Relaxed structures: C2/m TaSb2(20-1) on P63/mmc BN(0001)

3 cells of TaSb2(20-1) on 14 of BN(0001), with [1-32] along [01-10]; the film is strained by +0.1% and −4.8% in the plane and +1.9% along its normal. The learned potential PET-MAD placed the film on the substrate, for up to three pairs of terminations. DFT then relaxed up to 6 Å on each side of the interface, with the rest of the substrate held and the rest of the film rigid, and the same atoms of each slab alone.

The strained slab of C2/m TaSb2(20-1) alone (36 Sb and 18 Ta atoms), relaxed in r2SCAN+rVV10:
54
Lattice="-7.5069 -4.3341 0 2.5023 -8.6682 0 0 0 26.88" pbc="T T F"
Sb -4.873 -10.851 6.793
Sb -0.047 -8.527 6.751
Sb -3.384 -7.082 6.751
Sb -6.72 -5.637 6.751
Sb -0.703 -5.072 6.793
Sb -4.039 -3.628 6.793
Ta -2.461 -9.689 7.757
Ta -5.797 -8.245 7.757
Ta -1.627 -2.466 7.757
Ta 1.875 -8.607 8.912
Ta -1.461 -7.162 8.912
Ta -4.798 -5.717 8.912
Sb -3.203 -11.776 9.464
Sb 0.968 -5.998 9.464
Sb -2.369 -4.553 9.464
Sb -0.542 -9.767 9.869
Sb -3.878 -8.323 9.869
Sb 0.292 -2.544 9.869
Sb 1.831 -8.802 11.872
Sb -1.505 -7.357 11.872
Sb -4.841 -5.912 11.872
Sb -3.005 -11.085 12.193
Sb 1.166 -5.306 12.193
Sb -2.171 -3.862 12.193
Ta -0.573 -9.924 12.846
Ta -3.91 -8.479 12.846
Ta 0.261 -2.7 12.846
Ta 0.428 -7.357 14.033
Ta -2.908 -5.912 14.033
Ta -6.245 -4.468 14.033
Sb -4.651 -10.526 14.689
Sb -0.48 -4.747 14.689
Sb -3.817 -3.303 14.689
Sb -1.977 -8.476 15.011
Sb -5.314 -7.031 15.011
Sb -1.143 -1.253 15.011
Sb 0.389 -7.5 16.956
Sb -2.947 -6.055 16.956
Sb -6.284 -4.61 16.956
Sb -4.457 -9.797 17.387
Sb -0.287 -4.019 17.387
Sb -3.623 -2.574 17.387
Ta -2.015 -8.634 17.935
Ta -5.351 -7.189 17.935
Ta -1.181 -1.41 17.935
Ta -5.216 -11.904 19.055
Ta -1.045 -6.125 19.055
Ta -4.382 -4.68 19.055
Sb -2.775 -10.677 19.968
Sb 1.396 -4.898 19.968
Sb -1.941 -3.454 19.968
Sb -0.077 -8.635 20.19
Sb -3.414 -7.19 20.19
Sb -6.75 -5.745 20.19
